Relaxed point defects in Y3IrO6 (R-3)

Each is one defect in a periodic cell, named by the atoms that it adds and removes. Nearby atoms may have rearranged, and its site needn't be the most stable one. Unless it was free, the lattice is the bulk crystal's, which may come from another functional.

One interstitial N atom (Ir16NO96Y48, charge -1), loosely relaxed in r2SCAN:
161
Lattice="9.6691 5.5824 6.6638 -9.6691 5.5824 6.6638 0 -11.1649 6.6638" pbc="T T T"
Ir -0.004 -5.574 3.334
O -1.191 -1.466 3.997
O 1.854 -0.307 4.011
O -0.655 1.765 3.993
O 1.09 -4.184 4.42
O -4.182 1.14 4.382
O 3.089 3.07 4.377
Y 2.463 -2.392 4.815
Y -3.351 -0.965 4.766
Y 0.848 3.35 4.789
Ir -0.007 0.006 4.973
Y -0.848 -3.332 5.213
Y 3.338 0.954 5.165
Y -2.467 2.375 5.225
O -3.079 -3.051 5.601
O 4.175 -1.128 5.589
O -1.094 4.178 5.608
O -1.913 0.246 5.896
O 1.263 1.452 5.891
O 0.646 -1.736 5.996
Ir -4.837 -2.789 6.669
Ir 4.83 -2.775 6.662
O -1.187 -7.014 7.341
O 1.854 -5.879 7.346
O 3.664 1.346 7.325
O -3.106 2.502 7.321
O 6.686 2.495 7.335
O -5.515 4.557 7.345
O 4.188 4.558 7.338
O -0.663 -3.8 7.367
O -6.044 1.336 7.354
O 1.107 -9.759 7.726
O -4.171 -4.434 7.74
O 3.062 -2.513 7.728
O 5.931 -1.38 7.731
O -0.626 1.661 7.73
O -9.012 3.939 7.716
O -1.756 5.855 7.715
O 7.916 5.851 7.726
O -3.748 -1.403 7.753
O 0.712 3.998 7.764
Y 2.483 -7.976 8.131
Y -3.313 -6.511 8.134
Y -2.374 0.397 8.1
Y 7.307 0.398 8.122
Y -8.159 1.852 8.13
Y 1.534 1.866 8.083
Y -3.985 6.138 8.131
Y 5.688 6.155 8.121
Y 0.83 -2.199 8.159
Ir 0.004 -5.566 8.331
Ir -4.877 2.798 8.341
Ir 4.838 2.799 8.323
Y -0.838 -8.916 8.52
Y 3.321 -4.621 8.519
Y -5.682 -0.55 8.539
Y 3.983 -0.54 8.528
Y -1.506 3.716 8.481
Y 8.16 3.743 8.518
Y -7.32 5.196 8.535
Y 2.381 5.204 8.55
Y -2.478 -3.161 8.551
O -3.068 -8.618 8.917
O 4.18 -6.705 8.916
O -7.914 -0.253 8.934
O 9.007 1.657 8.92
O -5.935 6.983 8.928
O 3.747 6.988 8.926
O -1.113 -1.366 8.968
O 1.751 -0.22 8.96
N -0.696 1.704 9.226
O 0.665 -7.327 9.303
O -1.844 -5.268 9.322
O 1.199 -4.12 9.312
O -4.203 1.04 9.327
O 5.495 1.046 9.312
O -6.736 3.104 9.336
O 3.006 3.114 9.34
O -3.659 4.243 9.297
O 6.03 4.253 9.282
Ir -4.826 -8.366 9.99
Ir -0.005 0.021 10.073
O -6.028 -4.24 10.676
O 3.658 -4.235 10.67
O -2.988 -3.105 10.691
O 6.699 -3.084 10.665
O -5.495 -1.035 10.688
O 4.186 -1.036 10.67
O -1.215 4.213 10.666
O 1.856 5.291 10.694
O -0.659 7.363 10.676
O 5.947 -6.962 11.043
O -4.155 6.733 11.03
O -3.721 -6.983 11.068
O 0.692 -1.704 11.097
O -9.011 -1.641 11.067
O 7.906 0.269 11.065
O 3.079 8.637 11.054
O -1.75 0.24 11.178
O 1.115 1.365 11.189
Y 7.32 -5.18 11.449
Y -3.317 4.653 11.436
Y -2.35 -5.206 11.477
Y -8.152 -3.724 11.457
Y 1.527 -3.736 11.472
Y -3.979 0.559 11.467
Y 5.675 0.558 11.46
Y 2.47 3.17 11.474
Y 0.847 8.943 11.461
Ir -4.837 -2.792 11.667
Ir 4.849 -2.788 11.658
Ir -0.003 5.611 11.663
Y -0.85 2.284 11.809
Y -5.669 -6.137 11.858
Y 3.999 -6.132 11.855
Y -1.496 -1.858 11.869
Y 8.156 -1.835 11.856
Y -7.309 -0.377 11.862
Y 2.363 -0.409 11.869
Y 3.323 6.537 11.869
Y -2.475 7.997 11.85
O -7.908 -5.826 12.247
O -0.658 -3.936 12.249
O 1.775 -5.846 12.258
O 9.013 -3.914 12.259
O -5.937 1.403 12.265
O 3.742 1.389 12.266
O -3.083 2.557 12.255
O 4.166 4.45 12.273
O -1.103 9.783 12.256
O -4.176 -4.552 12.646
O 5.51 -4.543 12.637
O -6.691 -2.477 12.646
O 6.031 -1.334 12.648
O 0.65 3.853 12.638
O -1.858 5.912 12.643
O 1.2 7.059 12.645
O 3.016 -2.501 12.666
O -3.65 -1.351 12.653
Ir -9.667 -5.569 13.319
Ir 0.014 -5.573 13.323
O -1.183 -1.45 14.018
O 1.861 -0.312 14.021
O -0.662 1.772 13.993
O 1.116 -4.175 14.39
O -4.174 1.151 14.387
O 3.065 3.052 14.39
Y 2.485 -2.399 14.806
Y -3.313 -0.935 14.787
Y 0.834 3.352 14.779
Ir 0.003 0.012 14.987
Y -0.833 -3.348 15.188
Y 3.319 0.952 15.189
Y -2.472 2.413 15.172
O -3.064 -3.04 15.576
O 4.187 -1.122 15.594
O -1.103 4.199 15.586
O 0.664 -1.743 15.978
O -1.848 0.323 15.966
O 1.19 1.465 15.972
Ir -4.824 -2.777 16.64

One interstitial N atom (Ir16NO96Y48, charge -2, atomic moments summing to 1 μB), relaxed in r2SCAN:
161
Lattice="9.6691 5.5824 6.6638 -9.6691 5.5824 6.6638 0 -11.1649 6.6638" pbc="T T T"
O -1.186 -1.461 4.003
O 1.846 -0.308 4.007
O -0.665 1.757 3.993
O 1.091 -4.19 4.401
O -4.18 1.143 4.387
O 3.088 3.057 4.371
Y 2.453 -2.398 4.815
Y -3.357 -0.974 4.801
Y 0.843 3.334 4.781
Ir -0.011 0.004 4.983
Y -0.855 -3.345 5.213
Y 3.33 0.945 5.168
Y -2.469 2.364 5.24
O -3.033 -3.044 5.628
O 4.167 -1.135 5.585
O -1.093 4.17 5.588
O -1.918 0.249 5.922
O 1.266 1.452 5.897
O 0.648 -1.742 5.996
Ir 4.825 -2.784 6.653
O -1.194 -7.037 7.323
O 1.851 -5.903 7.319
O 3.671 1.34 7.325
O -3.1 2.53 7.334
O 6.687 2.494 7.342
O -5.531 4.572 7.311
O -0.659 -3.813 7.362
O -6.043 1.346 7.36
O 4.176 4.543 7.351
O 1.096 -9.775 7.723
O -4.166 -4.485 7.68
O 3.059 -2.526 7.721
O 5.929 -1.389 7.715
O -0.606 1.682 7.739
O -9.017 3.931 7.714
O -1.758 5.85 7.699
O 7.918 5.836 7.728
O 0.724 3.999 7.764
O -3.656 -1.281 7.962
Y 2.475 -7.994 8.101
Y -3.318 -6.52 8.117
Y 7.295 0.391 8.136
Y -8.155 1.838 8.135
Y 1.549 1.866 8.093
Y -3.994 6.129 8.097
Y 5.685 6.133 8.128
Y 0.824 -2.216 8.162
Y -2.367 0.44 8.167
Ir -0.002 -5.586 8.311
Ir -4.884 2.822 8.337
Ir 4.837 2.789 8.338
Y -0.849 -8.926 8.517
Y 3.317 -4.642 8.491
Y -2.518 -3.131 8.502
Y -5.649 -0.577 8.503
Y 3.986 -0.556 8.531
Y -1.495 3.727 8.486
Y 8.16 3.736 8.532
Y -7.323 5.186 8.524
Y 2.38 5.19 8.587
O -3.075 -8.636 8.904
O 4.179 -6.73 8.88
O -1.086 -1.372 8.944
O -7.917 -0.265 8.928
O 9.002 1.65 8.919
O -5.937 6.973 8.912
O 3.746 6.977 8.92
O 1.763 -0.225 8.974
N -0.643 1.733 9.238
O 0.666 -7.348 9.29
O -1.842 -5.281 9.3
O 1.206 -4.155 9.287
O 5.49 1.035 9.324
O -6.744 3.108 9.333
O 6.028 4.242 9.305
O -3.662 4.264 9.293
O -4.239 1.109 9.36
O 3.013 3.103 9.367
Ir 9.658 -0.002 9.99
Ir -0.01 0.012 10.061
O 3.658 -4.279 10.649
O -6.032 -4.247 10.617
O 6.692 -3.114 10.648
O 4.201 -1.12 10.632
O -2.995 -3.123 10.663
O -5.504 -1.042 10.672
O -1.224 4.222 10.664
O 1.849 5.279 10.711
O -0.668 7.357 10.671
O 5.94 -6.98 11.035
O 0.652 -1.766 11.023
O -9.023 -1.66 11.047
O -4.164 6.733 11.041
O 3.074 8.629 11.041
O -3.723 -6.996 11.059
O -1.776 0.229 11.135
O 7.898 0.259 11.062
O 1.081 1.342 11.213
Y -2.347 -5.217 11.441
Y 7.315 -5.197 11.434
Y 1.512 -3.777 11.442
Y -8.157 -3.742 11.412
Y -3.323 4.651 11.436
Y 0.845 8.929 11.448
Y -3.994 0.553 11.462
Y 5.628 0.566 11.497
Y 2.509 3.108 11.526
Ir -4.844 -2.806 11.633
Ir 4.845 -2.833 11.645
Ir -0.006 5.606 11.666
Y -5.676 -6.133 11.82
Y -1.51 -1.875 11.828
Y 8.136 -1.844 11.836
Y 2.335 -0.476 11.813
Y -7.317 -0.392 11.831
Y -0.851 2.279 11.793
Y 3.996 -6.152 11.865
Y 3.322 6.524 11.876
Y -2.477 7.988 11.858
O 3.632 1.213 12.119
O 1.768 -5.869 12.243
O -7.919 -5.834 12.221
O -0.663 -3.953 12.233
O 9.01 -3.931 12.236
O -3.088 2.553 12.249
O -1.104 9.772 12.241
O -5.954 1.393 12.268
O 4.166 4.495 12.306
O -4.175 -4.564 12.61
O 5.516 -4.585 12.642
O 2.999 -2.555 12.642
O -6.703 -2.501 12.615
O -3.66 -1.374 12.632
O 6.018 -1.367 12.631
O 0.639 3.843 12.627
O -1.868 5.907 12.649
O 1.197 7.056 12.648
Ir 0.015 -5.584 13.315
Ir 4.834 2.795 13.315
O -1.189 -1.474 13.986
O 1.84 -0.351 13.99
O -0.674 1.755 13.977
O 3.016 3.039 14.326
O 1.113 -4.196 14.4
O -4.174 1.13 14.357
Y 2.483 -2.413 14.787
Y -3.314 -0.956 14.761
Y 0.831 3.349 14.763
Ir -0.006 -0.009 14.962
Y 3.318 0.945 15.104
Y -0.838 -3.358 15.177
Y -2.477 2.399 15.152
O -3.072 -3.056 15.558
O 4.18 -1.137 15.573
O -1.117 4.186 15.585
O -1.859 0.303 15.948
O 1.181 1.443 15.937
O 0.656 -1.761 15.963
Ir -4.829 -2.79 16.628
Ir 4.841 -2.792 16.645
Ir -0.002 0 19.971

One interstitial Mg atom (Ir6MgO36Y18), loosely relaxed in r2SCAN:
61
Lattice="4.8345 -8.3737 0 -4.8345 -8.3737 0 0 0 -9.9957" pbc="T T T"
O -0.609 -9.485 -9.353
O -1.164 -12.811 -9.343
O 1.825 -11.539 -9.323
O 3.075 -8.106 -9.036
O -3.762 -6.956 -9.027
O 0.622 -1.59 -8.824
Y 1.512 -3.78 -8.591
Y 0.852 -7.837 -8.52
Y -2.394 -5.205 -8.461
Ir -0.021 -11.249 -8.383
Y 3.287 -10.269 -8.227
Y -2.422 -8.781 -8.228
Y -0.828 -14.59 -8.004
O -1.095 -6.986 -7.846
O -0.636 -3.944 -7.822
O 1.823 -5.875 -7.71
O -1.873 -10.911 -7.462
O 1.134 -9.774 -7.419
O 0.582 -12.981 -7.302
Ir 0.009 -5.605 -6.769
O 3.558 -9.94 -6.087
O -2.836 -8.683 -6.079
O -0.571 -15.227 -5.756
O -1.774 -5.339 -5.764
O 0.631 -7.277 -5.73
O 1.099 -4.212 -5.699
Mg 0.16 -0.433 -5.435
Y -2.281 -10.816 -5.306
Y 1.476 -9.39 -5.276
Y 0.857 -13.338 -5.148
Y -0.829 -3.406 -4.864
Y -1.466 -7.431 -4.829
Y 2.233 -5.97 -4.773
O -1.121 -12.528 -4.458
O 1.797 -11.429 -4.356
O -0.645 -9.543 -4.391
O 0.736 -1.907 -4.163
O 2.587 -8.09 -3.939
O -3.314 -6.624 -3.891
Ir -0.416 -15.571 -3.662
Ir 0.015 -11.196 -3.31
O -0.641 -3.876 -2.71
O -1.05 -7.103 -2.635
O 1.81 -5.868 -2.619
O -1.736 -10.97 -2.256
O 0.684 -12.808 -2.163
O 1.089 -9.879 -2.141
Y 0.856 -2.25 -2.012
Y 2.351 -8.058 -1.793
Y -3.102 -6.501 -1.745
Ir 0.025 -5.578 -1.643
O -0.519 -15.338 -1.502
Y -1.481 -13.069 -1.521
Y 2.416 -11.596 -1.466
Y -0.839 -9.008 -1.476
O 3.761 -9.844 -1.074
O -3.017 -8.692 -1.051
O 1.203 -4.073 -0.729
O 0.619 -7.323 -0.627
O -1.76 -5.237 -0.576
Ir 0.025 -0.049 -0.082

One interstitial Mg atom (Ir6MgO36Y18, charge -2), loosely relaxed in r2SCAN:
61
Lattice="4.8345 -8.3737 0 -4.8345 -8.3737 0 0 0 -9.9957" pbc="T T T"
Ir 4.833 -8.372 -9.929
O -1.222 -12.536 -9.373
O 1.801 -11.54 -9.387
O -0.549 -9.418 -9.447
O -3.764 -6.946 -8.923
O 0.638 -1.666 -8.912
O 3.117 -8.12 -8.833
Y 0.887 -7.807 -8.672
Y -2.372 -5.233 -8.56
Y 1.501 -3.707 -8.514
Ir 0 -11.144 -8.408
Y -0.875 -14.419 -8.269
Y 3.265 -10.297 -8.261
Y -2.393 -8.776 -8.313
O -1.064 -6.993 -7.915
O 1.74 -5.838 -7.86
O -0.676 -3.954 -7.899
O 1.188 -9.685 -7.47
O 0.645 -12.889 -7.441
O -1.828 -10.822 -7.413
Ir -0.027 -5.59 -6.813
O -3.046 -8.611 -6.223
O -0.755 -14.851 -6.134
O 3.594 -9.977 -6.113
O -1.804 -5.328 -5.78
O 1.069 -4.167 -5.78
Mg 4.551 -8.315 -5.701
O 0.587 -7.218 -5.71
Y 0.767 -13.321 -5.301
Y -2.384 -10.682 -5.253
Y 1.468 -9.345 -5.322
Y 2.285 -5.956 -4.9
Y -1.605 -7.402 -4.834
Y -0.866 -3.422 -4.83
O 1.74 -11.43 -4.45
O -0.611 -9.534 -4.504
O -1.166 -12.519 -4.44
O 2.805 -8.041 -4.217
O -3.582 -6.549 -3.964
O 0.709 -2.188 -3.922
Ir -3.861 -8.568 -3.67
Ir -0.009 -11.17 -3.353
O -1.132 -6.99 -2.693
O 1.872 -5.891 -2.73
O -0.746 -3.88 -2.633
O 1.139 -9.788 -2.32
O 0.59 -12.784 -2.172
O -1.713 -10.914 -2.191
Y 2.596 -8.024 -2.064
Y -3.354 -6.569 -1.804
Y 0.83 -2.207 -1.759
Ir 0.027 -5.599 -1.694
Y -0.84 -8.905 -1.595
Y -1.565 -13.016 -1.503
Y 2.326 -11.582 -1.504
O -0.722 -15.067 -0.936
O 3.674 -9.808 -0.915
O 0.788 -7.375 -0.817
O -2.927 -8.626 -0.725
O -1.81 -5.316 -0.687
O 1.192 -4.152 -0.657

One interstitial Mg atom (Ir6MgO36Y18, charge -1, atomic moments summing to 0.9 μB), loosely relaxed in r2SCAN:
61
Lattice="4.8345 -8.3737 0 -4.8345 -8.3737 0 0 0 -9.9957" pbc="T T T"
Ir 0.014 -0.037 -9.954
O -1.2 -12.654 -9.365
O -0.591 -9.46 -9.355
O 1.822 -11.552 -9.335
O 3.083 -8.165 -8.917
O -3.716 -7.002 -8.926
O 0.656 -1.653 -8.845
Y 1.509 -3.753 -8.615
Y 0.878 -7.847 -8.527
Y -2.38 -5.232 -8.481
Ir -0.011 -11.219 -8.378
Y -0.844 -14.53 -8.165
Y 3.285 -10.305 -8.229
Y -2.399 -8.8 -8.225
O -1.074 -7 -7.866
O 1.795 -5.856 -7.799
O -0.637 -3.97 -7.839
O 0.607 -12.96 -7.355
O -1.86 -10.91 -7.438
O 1.167 -9.772 -7.413
Ir 0.017 -5.618 -6.784
O 3.57 -9.998 -6.089
O -2.816 -8.689 -6.076
O -0.627 -15.156 -5.99
O -1.764 -5.365 -5.767
O 0.653 -7.293 -5.749
O 1.114 -4.239 -5.702
Mg 0.153 -0.436 -5.526
Y -2.28 -10.827 -5.29
Y 1.483 -9.42 -5.276
Y 0.821 -13.4 -5.202
Y -0.822 -3.441 -4.858
Y -1.45 -7.432 -4.813
Y 2.296 -6.016 -4.818
O -1.107 -12.534 -4.455
O 1.781 -11.475 -4.378
O -0.636 -9.541 -4.401
O 0.735 -1.93 -4.174
O 2.611 -8.145 -3.956
O -3.296 -6.634 -3.897
Ir -0.357 -15.692 -3.711
Ir 0.017 -11.189 -3.311
O 1.799 -5.866 -2.663
O -0.653 -3.851 -2.695
O -1.09 -7.097 -2.617
O -1.744 -10.919 -2.268
O 0.66 -12.793 -2.155
O 1.104 -9.859 -2.147
Y 0.847 -2.205 -2.007
Y 2.448 -8.014 -1.797
Y -3.244 -6.525 -1.733
Ir 0.016 -5.578 -1.661
Y -1.508 -13.059 -1.531
Y 2.401 -11.598 -1.468
Y -0.818 -8.976 -1.476
O 3.753 -9.834 -0.991
O -3.028 -8.675 -0.977
O -0.676 -15.093 -0.916
O 1.185 -4.062 -0.758
O 0.663 -7.316 -0.651
O -1.804 -5.275 -0.619

One interstitial Mg atom (Ir6MgO36Y18, charge +1, atomic moments summing to 1 μB), loosely relaxed in r2SCAN:
61
Lattice="4.8345 -8.3737 0 -4.8345 -8.3737 0 0 0 -9.9957" pbc="T T T"
Ir 0.002 -0.014 -9.835
O -1.289 -12.423 -9.452
O 1.736 -11.596 -9.45
O -0.537 -9.413 -9.412
O 3.176 -8.147 -8.658
Y -2.369 -5.314 -8.59
Y 1.441 -3.68 -8.565
O 0.587 -1.557 -8.637
Y 0.899 -7.818 -8.531
O -3.843 -7.172 -8.507
Ir -0.013 -11.153 -8.399
Y -0.926 -14.306 -8.346
Y 3.147 -10.387 -8.271
Y -2.29 -8.848 -8.239
O 1.716 -5.789 -7.904
O -1.076 -7.051 -7.753
O -0.716 -4.015 -7.843
O 0.664 -12.911 -7.512
O -1.842 -10.848 -7.359
O 1.154 -9.746 -7.354
Mg 4.742 -8.308 -6.707
Ir 0.015 -5.608 -6.75
O -0.77 -14.87 -6.199
O 3.609 -9.896 -6.155
O -3.027 -8.666 -5.848
O 0.751 -7.24 -5.657
O -1.769 -5.351 -5.724
O 1.135 -4.209 -5.717
Y 0.798 -13.306 -5.386
Y -2.312 -10.799 -5.215
Y 1.607 -9.316 -5.224
Y -0.861 -3.418 -4.914
Y -1.439 -7.389 -4.848
Y 2.397 -5.947 -4.836
O -0.586 -9.511 -4.499
O -1.098 -12.562 -4.396
O 1.77 -11.427 -4.445
Ir -4.48 -8.413 -4.193
O -3.617 -6.625 -4.096
O 0.631 -2.005 -4.07
O 3.218 -8.058 -3.846
Ir 0.014 -11.147 -3.375
O -1.206 -7.05 -2.696
O 1.843 -5.917 -2.676
O -0.695 -3.863 -2.709
O -1.792 -10.838 -2.374
O 1.158 -9.733 -2.365
O 0.601 -12.81 -2.254
Y -3.384 -6.571 -1.915
Y 0.796 -2.178 -1.891
Y 2.544 -7.98 -1.779
Ir -0.019 -5.591 -1.696
Y -1.571 -12.943 -1.564
Y 2.335 -11.603 -1.56
Y -0.798 -8.914 -1.533
O 3.705 -9.822 -0.894
O -0.663 -15.006 -0.831
O -2.998 -8.628 -0.821
O 0.7 -7.325 -0.679
O -1.902 -5.367 -0.728
O 1.114 -4.067 -0.728

One interstitial Mg atom (Ir16MgO96Y48, charge +2), relaxed in r2SCAN:
161
Lattice="9.6691 5.5824 6.6638 -9.6691 5.5824 6.6638 0 -11.1649 6.6638" pbc="T T T"
Ir 0.001 0.005 0.121
Mg 0.002 0.007 2.835
O -1.12 -1.368 3.976
O 1.751 -0.278 3.974
O -0.628 1.663 3.974
O 1.081 -4.169 4.372
O -4.155 1.157 4.374
O 3.077 3.03 4.373
Y 2.47 -2.42 4.82
Y -3.336 -0.92 4.821
Y 0.867 3.359 4.818
Y -0.846 -3.33 5.221
Ir 0.001 0.006 5.219
Y 3.314 0.941 5.22
Y -2.464 2.408 5.221
O -3.062 -3.015 5.598
O 4.148 -1.136 5.596
O -1.083 4.168 5.599
O 0.68 -1.767 6.055
O -1.874 0.304 6.055
O 1.198 1.482 6.053
Ir -4.838 -2.759 6.655
Ir 4.814 -2.802 6.654
O -1.221 -6.873 7.252
O 6.571 2.387 7.251
O -5.345 4.504 7.251
O 1.856 -5.898 7.378
O -0.659 -3.801 7.359
O 3.628 1.339 7.358
O -6.042 1.351 7.382
O -2.967 2.48 7.359
O 4.186 4.566 7.381
O -4.197 -4.405 7.722
O 3.068 -2.549 7.746
O -3.745 -1.373 7.747
O 5.918 -1.424 7.724
O 0.682 3.941 7.747
O -1.719 5.847 7.723
O 1.005 -9.905 8.089
Y -3.374 -6.451 8.093
Y 7.28 0.311 8.092
O -9.082 4.089 8.086
O 8.08 5.829 8.087
Y -3.903 6.159 8.093
Y 2.488 -7.989 8.181
Y 0.847 -2.248 8.213
Y -2.375 0.401 8.212
Y -8.167 1.85 8.184
Y 1.531 1.867 8.212
Y 5.681 6.157 8.182
Ir 0 -5.541 8.337
Ir -4.802 2.781 8.337
Ir 4.806 2.779 8.337
Y -0.907 -8.673 8.432
Y 7.97 3.559 8.437
Y -7.06 5.13 8.433
Y -2.49 -3.15 8.541
Y 3.979 -0.573 8.541
Y -1.485 3.741 8.539
Y 3.328 -4.645 8.556
Y -5.691 -0.551 8.556
Y 2.365 5.215 8.559
O -3.074 -8.565 8.897
O 4.183 -6.737 8.925
O -7.93 -0.245 8.926
O 8.96 1.628 8.898
O -5.884 6.955 8.895
O 3.75 7 8.924
O -1.11 -1.398 8.973
O 1.771 -0.254 8.97
O -0.658 1.668 8.969
O 0.64 -7.312 9.327
O -1.865 -5.253 9.297
O 5.488 1.019 9.295
O -6.656 3.112 9.329
O 6.018 4.218 9.329
O -3.619 4.252 9.294
O 1.21 -4.147 9.36
O -4.201 1.036 9.36
O 2.994 3.131 9.361
Ir -4.824 -8.345 9.989
Ir 0.001 0.007 10.018
Ir 9.645 0.002 9.989
Ir -4.818 8.361 9.987
O 3.675 -4.266 10.709
O -6.063 -4.215 10.666
O -3.014 -3.091 10.685
O 6.689 -3.135 10.666
O 4.188 -1.058 10.685
O -5.535 -1.04 10.71
O -1.172 4.164 10.684
O 1.863 5.325 10.712
O -0.625 7.368 10.664
O -9.026 -1.657 11.049
O -3.698 -6.976 11.054
O 5.953 -6.98 11.052
O 0.671 -1.658 11.061
O -1.777 0.261 11.059
O 7.897 0.292 11.056
O 1.107 1.42 11.061
O -4.195 6.701 11.053
O 3.074 8.653 11.051
Y -2.328 -5.19 11.448
Y 7.346 -5.204 11.448
Y -8.183 -3.751 11.449
Y 5.665 0.585 11.446
Y -3.334 4.622 11.444
Y 0.84 8.97 11.447
Y 1.547 -3.733 11.503
Y -4.01 0.54 11.503
Y 2.466 3.215 11.505
Ir -4.858 -2.795 11.678
Ir 4.856 -2.802 11.677
Ir 0.004 5.615 11.677
Y -5.64 -6.111 11.794
Y 8.119 -1.821 11.796
Y -2.477 7.95 11.794
Y 4.024 -6.15 11.89
Y -1.512 -1.848 11.85
Y -7.342 -0.401 11.887
Y 2.363 -0.375 11.852
Y -0.85 2.244 11.853
Y 3.32 6.569 11.891
O 1.787 -5.857 12.259
O -0.643 -3.929 12.258
O -5.971 1.39 12.261
O 3.732 1.417 12.257
O -3.086 2.533 12.259
O 4.185 4.486 12.263
O -7.872 -5.834 12.397
O 8.994 -3.892 12.4
O -1.119 9.744 12.394
O -4.153 -4.543 12.622
O 6.016 -1.319 12.623
O -1.862 5.877 12.621
O 5.576 -4.566 12.687
O -6.746 -2.536 12.687
O 3.017 -2.464 12.66
O -3.646 -1.368 12.659
O 0.631 3.854 12.662
O 1.171 7.119 12.689
Ir 0.026 -5.585 13.318
O -1.186 -1.442 13.999
O 1.849 -0.294 14.001
O -0.663 1.757 14.001
O 1.129 -4.174 14.367
O -4.185 1.121 14.369
O 3.057 3.072 14.367
Y 2.495 -2.382 14.795
Y -3.316 -0.959 14.794
Y 0.822 3.36 14.797
Ir 0 0.006 14.984
Y -0.807 -3.33 15.17
Y 3.295 0.976 15.173
Y -2.487 2.374 15.173
O -3.035 -3.053 15.622
O 4.17 -1.092 15.625
O -1.133 4.166 15.624
O 0.671 -1.735 15.976
O -1.844 0.296 15.976
O 1.173 1.456 15.977

One interstitial Zn atom (Ir6O36Y18Zn), loosely relaxed in r2SCAN:
61
Lattice="4.8345 -8.3737 0 -4.8345 -8.3737 0 0 0 -9.9957" pbc="T T T"
Ir 4.808 -8.412 -9.887
O 1.571 -11.691 -9.537
O -1.209 -12.671 -9.272
O -0.702 -9.414 -9.32
O -3.723 -7.014 -8.901
O 3.122 -8.177 -8.733
O 0.535 -1.546 -8.559
Y 2.924 -10.432 -8.487
Y 0.877 -7.721 -8.55
Y -2.375 -5.256 -8.543
Y 1.547 -3.72 -8.468
Ir -0.075 -11.176 -8.351
Y -0.798 -14.507 -8.042
Y -2.359 -8.71 -8.043
O -0.62 -4.043 -8.027
O -1.056 -6.946 -7.775
O 1.839 -5.82 -7.687
O 0.675 -12.882 -7.354
O 1.023 -9.626 -7.448
O -1.848 -10.793 -7.268
Zn -0.153 -1.046 -6.793
Ir 0.035 -5.55 -6.721
O 3.177 -10.537 -6.331
O -0.541 -14.858 -5.88
O -2.757 -8.525 -5.844
O -1.722 -5.285 -5.689
O 1.139 -4.123 -5.667
O 0.706 -7.168 -5.571
Y 1.543 -9.371 -5.284
Y 0.909 -13.29 -5.16
Y -2.309 -10.699 -5.094
Ir -4.679 -8.23 -4.909
Y 2.411 -5.939 -4.806
Y -0.799 -3.412 -4.767
Y -1.403 -7.29 -4.649
O -1.081 -12.504 -4.385
O -0.553 -9.491 -4.365
O 1.852 -11.398 -4.143
O 3.001 -8.122 -4.103
O 0.644 -1.74 -3.988
O -3.343 -6.517 -3.835
Ir 0.006 -11.154 -3.257
O 1.895 -5.922 -2.658
O -0.572 -3.886 -2.636
O -1.087 -7.094 -2.492
O -1.815 -10.915 -2.308
O 1.111 -9.783 -2.183
O 0.561 -12.821 -2.147
Y 2.508 -8.031 -1.94
Y 0.826 -2.222 -1.862
Y -3.307 -6.534 -1.751
Y 2.36 -11.638 -1.63
Ir 0.066 -5.602 -1.607
Y -1.542 -13.036 -1.424
Y -0.831 -8.986 -1.431
O -0.667 -15.184 -1.056
O -3.104 -8.686 -0.993
O 3.67 -9.873 -0.879
O 0.767 -7.363 -0.673
O -1.789 -5.284 -0.678
O 1.21 -4.061 -0.635

One interstitial Zn atom (Ir6O36Y18Zn, charge -2), relaxed in r2SCAN:
61
Lattice="4.8345 -8.3737 0 -4.8345 -8.3737 0 0 0 -9.9957" pbc="T T T"
O -1.204 -12.554 -9.385
O 1.813 -11.434 -9.379
O -0.775 -9.397 -9.286
O 2.936 -8.163 -9.232
O -3.705 -6.96 -9.082
O 0.688 -1.691 -9.068
Y 0.798 -7.86 -8.566
Y -2.339 -5.222 -8.627
Y 1.536 -3.713 -8.587
Ir -0.021 -11.134 -8.368
Y -0.871 -14.525 -8.301
Y 3.315 -10.228 -8.206
Y -2.592 -8.737 -8.02
O 1.702 -5.87 -7.965
O -0.607 -4.008 -7.926
O -1.141 -7.001 -7.784
O 0.714 -12.909 -7.543
O -1.876 -10.838 -7.33
O 1.142 -9.686 -7.347
Ir 0.027 -5.617 -6.774
Zn 4.51 -8.274 -6.453
O -0.872 -14.52 -6.145
O 3.397 -10.268 -6.062
O -1.763 -5.344 -5.753
O -2.72 -8.695 -5.717
O 1.174 -4.263 -5.699
O 0.733 -7.239 -5.609
Y 0.771 -13.216 -5.383
Y 1.628 -9.356 -5.167
Y -2.27 -10.813 -5.15
Y 2.383 -5.974 -4.751
Y -0.829 -3.512 -4.827
Y -1.409 -7.316 -4.738
O -0.523 -9.553 -4.407
O 1.776 -11.446 -4.257
O -1.103 -12.568 -4.236
Ir -4.21 -8.425 -4.229
O -3.59 -6.452 -4.097
O 0.659 -2.107 -4.105
O 3.214 -8.099 -3.896
Ir 0.016 -11.159 -3.236
O -1.205 -7.052 -2.61
O 1.83 -5.949 -2.62
O -0.678 -3.87 -2.645
O -1.79 -10.872 -2.268
O 1.103 -9.729 -2.229
O 0.61 -12.775 -2.084
Y -3.37 -6.518 -1.918
Y 0.829 -2.224 -1.922
Y 2.471 -7.997 -1.779
Ir -0.02 -5.595 -1.671
Y -1.548 -13.001 -1.522
Y 2.361 -11.55 -1.519
Y -0.889 -8.934 -1.436
O 3.747 -9.82 -1.09
O -0.675 -15.051 -1.037
O -3.061 -8.621 -1.046
O 0.586 -7.35 -0.692
O -1.865 -5.272 -0.75
O 1.177 -4.128 -0.738
Ir -0.005 -0.014 -0.066
